Relaxed structures from a DFT study of gaseous GeH2(tBu); name: (tert-butyl)dihydridogermanium

They can include metastable forms and fragments. An ion may have rearranged or come apart. Learned potentials proposed many of the starting structures.

The neutral form of GeH2(tBu) (4 C, 1 Ge and 11 H atoms, doublet), relaxed in ωB97X-D3(BJ):
16
pbc="F F F"
Ge -0.314 1.887 -0.545
H 0.732 2.274 -1.623
H -0.119 2.801 0.693
C 1.323 -0.176 0.525
C -0.099 -0.015 -0.033
C -0.283 -0.898 -1.271
C -1.132 -0.372 1.041
H 1.495 -1.225 0.828
H 2.088 0.084 -0.224
H 1.487 0.458 1.413
H 0.438 -0.641 -2.065
H -0.127 -1.961 -1.011
H -1.297 -0.801 -1.691
H -1.029 0.27 1.932
H -2.162 -0.265 0.665
H -1 -1.419 1.367

The cation of GeH2(tBu) (4 C, 1 Ge and 11 H atoms, charge +1, singlet), relaxed in ωB97X-D3(BJ):
16
pbc="F F F"
Ge -1 -1.472 -0.294
H -2.314 -1.653 0.458
H -0.319 -2.724 -0.834
C -0.827 1.446 -0.04
C -0.021 0.156 -0.155
C 1.16 0.252 -1.12
C 0.4 -0.419 1.244
H -0.188 2.237 0.384
H -1.708 1.336 0.611
H -1.166 1.784 -1.03
H 1.86 1.024 -0.761
H 1.718 -0.695 -1.202
H 0.825 0.544 -2.126
H 0.235 -1.534 1.407
H 1.488 -0.343 1.389
H -0.142 0.062 2.069

The anion of GeH2(tBu) (4 C, 1 Ge and 11 H atoms, charge -1, singlet), relaxed in ωB97X-D3(BJ):
16
pbc="F F F"
Ge -0.524 1.957 -0.63
H 0.847 2.154 -1.46
H 0.059 2.645 0.71
C 1.304 -0.143 0.504
C -0.115 0.021 -0.046
C -0.292 -0.892 -1.262
C -1.124 -0.375 1.035
H 1.506 -1.194 0.814
H 2.056 0.139 -0.252
H 1.465 0.507 1.38
H 0.418 -0.626 -2.065
H -0.124 -1.961 -1.004
H -1.31 -0.804 -1.682
H -1.026 0.273 1.924
H -2.16 -0.275 0.669
H -0.981 -1.427 1.367

The neutral form of GeH(tBu) (4 C, 1 Ge and 10 H atoms, singlet), relaxed in ωB97X-D3(BJ):
15
pbc="F F F"
Ge 1.833 -0.99 0.699
H 2.74 -0.026 -0.196
C -0.047 -0.581 -1.3
C 0.118 -0.116 0.156
C 0.175 1.412 0.228
C -1.035 -0.654 1.012
H -0.003 -1.683 -1.396
H 0.726 -0.151 -1.957
H -1.032 -0.273 -1.696
H 0.356 1.767 1.258
H -0.784 1.855 -0.102
H 0.973 1.818 -0.413
H -2.006 -0.263 0.657
H -0.926 -0.36 2.07
H -1.087 -1.755 0.981

The cation of GeH(tBu) (4 C, 1 Ge and 10 H atoms, charge +1, doublet), relaxed in ωB97X-D3(BJ):
15
pbc="F F F"
Ge 1.866 -0.747 0.618
H 2.909 -0.065 -0.335
C -0.045 -0.609 -1.301
C 0.003 -0.108 0.146
C 0.183 1.406 0.265
C -1.08 -0.682 1.04
H -0.129 -1.705 -1.367
H 0.802 -0.261 -1.917
H -0.955 -0.187 -1.764
H 0.276 1.739 1.311
H -0.728 1.878 -0.145
H 1.028 1.796 -0.326
H -2.055 -0.301 0.693
H -0.957 -0.374 2.089
H -1.117 -1.781 0.993

The anion of GeH(tBu) (4 C, 1 Ge and 10 H atoms, charge -1, doublet), relaxed in ωB97X-D3(BJ):
15
pbc="F F F"
Ge 1.906 -0.909 0.87
H 2.807 -0.142 -0.242
C -0.082 -0.554 -1.313
C 0.132 -0.126 0.141
C 0.15 1.402 0.22
C -1.017 -0.663 1
H -0.093 -1.653 -1.409
H 0.729 -0.177 -1.959
H -1.047 -0.169 -1.716
H 0.31 1.747 1.257
H -0.809 1.843 -0.138
H 0.965 1.82 -0.393
H -2.002 -0.278 0.657
H -0.891 -0.375 2.058
H -1.056 -1.766 0.967
